Relaxed surfaces of Co2FeSi (Fm-3m)

Miller indices refer to the conventional cell with roughly a = 5.6 Å. A slab's termination, or an adsorbate's site, needn't be the most stable one. Unless it was free, the lattice is the bulk crystal's, which may come from another functional.

A (110) slab (12 Co, 6 Fe and 6 Si atoms, net moment 34.2 μB), relaxed in r2SCAN+rVV10:
24
Lattice="3.9501 0 0 0 5.5863 0 0 0 24.0153" pbc="T T F"
Fe 0 0 7.055
Si 0 2.793 7.059
Co 1.975 1.434 7.159
Co 1.975 4.152 7.159
Si 1.975 0 9.012
Co 0 1.389 9.069
Fe 1.975 2.793 9.063
Co 0 4.197 9.069
Fe 0 0 11.022
Co 1.975 1.386 11.032
Si 0 2.793 11.018
Co 1.975 4.2 11.032
Si 1.975 0 12.998
Co 0 1.407 12.983
Fe 1.975 2.793 12.993
Co 0 4.179 12.983
Co 1.975 1.404 14.946
Co 1.975 4.182 14.946
Fe 0 0 14.952
Si 0 2.793 15.003
Co 0 1.359 16.856
Co 0 4.228 16.856
Si 1.975 0 16.956
Fe 1.975 2.793 16.96

A (331) slab (32 Co, 16 Fe and 16 Si atoms, net moment 91.1 μB), relaxed in r2SCAN+rVV10:
64
Lattice="7.9002 0 0 1.9751 8.6091 0 0 0 24.3927" pbc="T T F"
Fe 1.978 8.547 7.217
Co 3.918 7.128 7.556
Co 7.931 7.132 7.552
Si 1.981 5.811 7.709
Si 5.921 5.831 7.77
Co 3.949 4.56 8.134
Co 7.904 4.581 8.135
Fe 1.952 3.173 8.319
Fe 5.948 3.161 8.323
Co 7.897 1.782 8.722
Co 3.949 1.85 8.766
Si 2.009 0.495 8.884
Si 5.89 0.492 8.887
Co 5.925 7.722 9.275
Co 1.975 7.688 9.36
Fe 3.956 6.35 9.696
Fe 7.893 6.347 9.694
Co 1.978 4.979 9.993
Co 5.919 4.968 10.001
Si 3.945 3.628 10.262
Si 7.905 3.626 10.256
Co 1.973 2.271 10.6
Co 5.928 2.274 10.589
Fe 3.949 0.896 10.901
Fe 7.903 0.902 10.921
Co 3.948 8.182 11.233
Co 7.903 8.178 11.23
Si 5.923 6.816 11.531
Si 1.977 6.79 11.58
Co 3.955 5.434 11.909
Co 7.896 5.429 11.907
Fe 1.976 4.081 12.191
Fe 5.925 4.075 12.202
Co 3.946 2.722 12.484
Co 7.905 2.727 12.486
Si 5.923 1.366 12.812
Si 1.977 1.34 12.862
Co 1.973 8.587 13.162
Co 5.928 8.583 13.159
Fe 3.952 7.26 13.492
Fe 7.898 7.254 13.472
Co 1.972 5.882 13.803
Co 5.927 5.885 13.792
Si 3.955 4.528 14.131
Si 7.896 4.53 14.137
Co 1.981 3.188 14.392
Co 5.922 3.177 14.4
Fe 3.944 1.806 14.697
Fe 7.908 1.809 14.699
Co 5.926 0.468 15.032
Co 1.975 0.434 15.117
Si 2.011 7.664 15.506
Si 5.891 7.661 15.509
Co 3.951 6.306 15.627
Co 7.903 6.374 15.671
Fe 1.952 4.995 16.069
Fe 5.948 4.983 16.073
Co 3.951 3.596 16.259
Co 7.897 3.575 16.258
Si 1.979 2.325 16.623
Si 5.92 2.345 16.684
Co 3.982 1.028 16.837
Co 7.87 1.024 16.84
Fe 7.898 8.218 17.176

A (211) slab (18 Co, 9 Fe and 9 Si atoms, net moment 52.1 μB), relaxed in r2SCAN+rVV10:
36
Lattice="3.9501 0 0 0 9.6758 0 0 0 23.2624" pbc="T T F"
Fe 1.975 3.297 7.126
Co 1.975 0.797 7.187
Co 1.975 5.768 7.227
Si 1.975 8.126 7.184
Si 0 4.836 8.101
Fe 0 9.638 8.116
Co 0 2.425 8.185
Co 0 7.232 8.245
Si 1.975 1.588 9.339
Co 1.975 4.033 9.344
Fe 1.975 6.462 9.401
Co 1.975 8.868 9.415
Co 0 0.795 10.488
Fe 0 3.218 10.465
Co 0 5.627 10.503
Si 0 8.056 10.486
Fe 1.975 0 11.631
Co 1.975 2.413 11.596
Si 1.975 4.838 11.631
Co 1.975 7.263 11.667
Si 0 1.62 12.776
Co 0 4.049 12.759
Fe 0 6.458 12.798
Co 0 8.88 12.775
Co 1.975 0.808 13.847
Fe 1.975 3.214 13.861
Co 1.975 5.643 13.918
Si 1.975 8.088 13.923
Co 0 2.443 15.017
Fe 0 0.038 15.147
Co 0 7.251 15.077
Si 0 4.84 15.162
Co 1.975 3.908 16.036
Si 1.975 1.55 16.079
Fe 1.975 6.379 16.136
Co 1.975 8.879 16.076

A (210) slab (36 Co, 18 Fe and 18 Si atoms, net moment 102.8 μB), relaxed in r2SCAN+rVV10:
72
Lattice="5.5863 0 0 0 12.4914 0 0 0 25.3822" pbc="T T F"
Fe 0 0.008 7.144
Si 2.793 12.4 7.215
Co 1.347 4.358 7.82
Co 4.239 4.358 7.82
Co 1.391 10.638 7.824
Co 4.195 10.638 7.824
Fe 2.793 2.502 8.229
Si 0 2.524 8.339
Fe 0 8.718 8.307
Si 2.793 8.745 8.317
Co 1.38 0.633 8.982
Co 4.206 0.633 8.982
Co 1.429 6.868 8.985
Co 4.157 6.868 8.985
Si 2.793 4.995 9.535
Fe 0 5.033 9.55
Si 0 11.238 9.605
Fe 2.793 11.241 9.618
Co 1.411 3.097 10.21
Co 4.175 3.097 10.21
Co 1.387 9.365 10.222
Co 4.2 9.365 10.222
Si 2.793 1.242 10.826
Fe 0 1.257 10.83
Si 0 7.465 10.776
Fe 2.793 7.49 10.804
Co 1.406 5.618 11.463
Co 4.181 5.618 11.463
Co 1.389 11.873 11.475
Co 4.198 11.873 11.475
Fe 2.793 3.75 12.049
Si 0 3.751 12.04
Fe 0 9.986 12.081
Si 2.793 9.985 12.072
Co 1.398 1.874 12.691
Co 4.188 1.874 12.691
Co 1.384 8.119 12.691
Co 4.202 8.119 12.691
Fe 0 6.252 13.301
Si 2.793 6.254 13.31
Si 0 12.487 13.343
Fe 2.793 12.489 13.333
Co 1.389 4.366 13.907
Co 4.198 4.366 13.907
Co 1.406 10.62 13.919
Co 4.181 10.62 13.919
Fe 0 2.49 14.552
Si 2.793 2.505 14.556
Fe 2.793 8.748 14.578
Si 0 8.773 14.606
Co 1.411 0.65 15.172
Co 4.175 0.65 15.172
Co 1.387 6.874 15.16
Co 4.2 6.874 15.16
Si 0 5 15.778
Fe 2.793 4.998 15.764
Fe 0 11.206 15.832
Si 2.793 11.243 15.847
Co 1.38 3.114 16.4
Co 4.206 3.114 16.4
Co 1.429 9.371 16.397
Co 4.157 9.371 16.397
Si 0 1.224 17.044
Fe 0 7.521 17.075
Si 2.793 7.494 17.066
Fe 2.793 1.245 17.153
Co 1.391 5.6 17.559
Co 4.195 5.6 17.559
Co 1.347 11.881 17.563
Co 4.239 11.881 17.563
Fe 0 3.739 18.238
Si 2.793 3.839 18.167

A (111) slab (16 Co, 8 Fe and 8 Si atoms, net moment 45.4 μB), relaxed in r2SCAN+rVV10:
32
Lattice="3.9501 0 0 0 6.8418 0 0 0 27.041" pbc="T T F"
Fe 0 6.816 7.199
Co 0 2.218 8.029
Co 1.975 5.72 8.014
Si 1.975 1.154 8.594
Si 0 4.538 8.668
Co 1.975 3.435 9.475
Co 0 6.838 9.542
Fe 0 2.284 10.303
Fe 1.975 5.698 10.319
Co 1.975 1.138 11.102
Co 0 4.561 11.121
Si 0 0.004 11.922
Si 1.975 3.415 11.871
Co 0 2.285 12.732
Co 1.975 5.697 12.728
Fe 1.975 1.145 13.512
Fe 0 4.557 13.529
Co 0 0.004 14.313
Co 1.975 3.417 14.309
Si 1.975 5.698 15.119
Si 0 2.286 15.17
Co 1.975 1.14 15.92
Co 0 4.563 15.939
Fe 0 0.003 16.722
Fe 1.975 3.417 16.738
Co 1.975 5.705 17.499
Co 0 2.267 17.566
Si 1.975 1.164 18.373
Si 0 4.548 18.447
Co 1.975 3.484 19.012
Co 0 6.823 19.027
Fe 1.975 5.727 19.842
